Relaxed structures: AlAs/GaAs0.625Sb0.375 on GaAs(001)

Each layer is strained to the substrate's lattice, and an alloy is one quasirandom cell.

A superlattice of the two layers (Al24As41Ga24Sb7), relaxed in r2SCAN:
96
Lattice="7.9917 0 0 0 7.9917 0 0 0 34.9616" pbc="T T T"
Al 0 0.002 0.627
Al 0 3.993 0.641
Al 3.996 0.086 0.705
Al 3.996 3.908 0.72
As 1.978 0.013 2.097
As 6.014 0.013 2.097
As 1.977 3.98 2.108
As 6.015 3.98 2.108
Al 1.977 1.994 3.545
Al 6.015 1.994 3.545
Al 1.997 5.995 3.518
Al 5.994 5.995 3.518
As 3.996 5.993 4.947
As 0 1.995 4.989
As 3.996 1.995 4.95
As 0 5.993 4.952
Al 0 4.002 6.394
Al 3.996 3.995 6.38
Al 0 7.982 6.396
Al 3.996 7.99 6.382
As 2.001 3.996 7.816
As 5.991 3.996 7.816
As 2.001 7.987 7.816
As 5.991 7.987 7.816
Al 1.999 1.995 9.242
Al 5.993 1.995 9.242
Al 1.999 5.992 9.245
Al 5.992 5.992 9.245
As 0 1.994 10.671
As 3.996 1.994 10.672
As 0 5.993 10.672
As 3.996 5.993 10.67
Al 0 3.994 12.098
Al 3.996 3.997 12.094
Al 0 7.99 12.104
Al 3.996 7.987 12.1
As 2.001 3.998 13.521
As 5.991 3.998 13.521
As 2.001 7.986 13.532
As 5.991 7.986 13.532
Al 2.009 2.002 14.946
Al 5.983 2.002 14.946
Al 1.998 5.987 14.961
Al 5.994 5.987 14.961
As 0 2.005 16.344
As 3.996 2.006 16.386
As 0 5.982 16.385
As 3.996 5.983 16.388
Ga 0 0.019 17.77
Ga 0 3.97 17.807
Ga 3.996 3.995 17.838
Ga 3.996 7.99 17.801
As 1.983 0.014 19.202
As 6.009 0.014 19.202
As 1.983 3.979 19.255
As 6.009 3.979 19.255
Ga 1.926 6.018 20.62
Ga 6.065 6.018 20.62
Ga 1.994 1.969 20.685
Ga 5.997 1.969 20.685
As 3.996 1.937 22.12
As 0 1.962 22.115
As 0 6.043 22.11
Sb 3.996 6.025 22.175
Ga 0 4.003 23.45
Ga 0 0.011 23.632
Ga 3.996 3.861 23.573
Ga 3.996 0.106 23.754
As 1.961 0.054 25.139
As 6.03 0.054 25.139
Sb 1.959 3.968 25.131
Sb 6.033 3.968 25.131
Ga 2.001 6.101 26.599
Ga 5.991 6.101 26.599
Ga 1.891 1.918 26.721
Ga 6.1 1.918 26.721
As 0 1.952 28.247
Sb 3.996 1.962 28.248
Sb 0 6.023 28.228
Sb 3.996 6.035 28.244
Ga 0 3.89 29.729
Ga 0 0.09 29.804
Ga 3.996 3.994 29.845
Ga 3.996 0.004 29.925
As 1.958 3.96 31.222
As 6.033 3.96 31.222
As 1.957 0.035 31.275
As 6.034 0.035 31.275
Ga 1.887 5.982 32.616
Ga 6.105 5.982 32.616
Ga 1.991 2.009 32.731
Ga 6.001 2.009 32.731
Sb 3.996 5.985 34.116
As 0 2.006 34.173
As 3.996 2.005 34.164
As 0 5.985 34.162
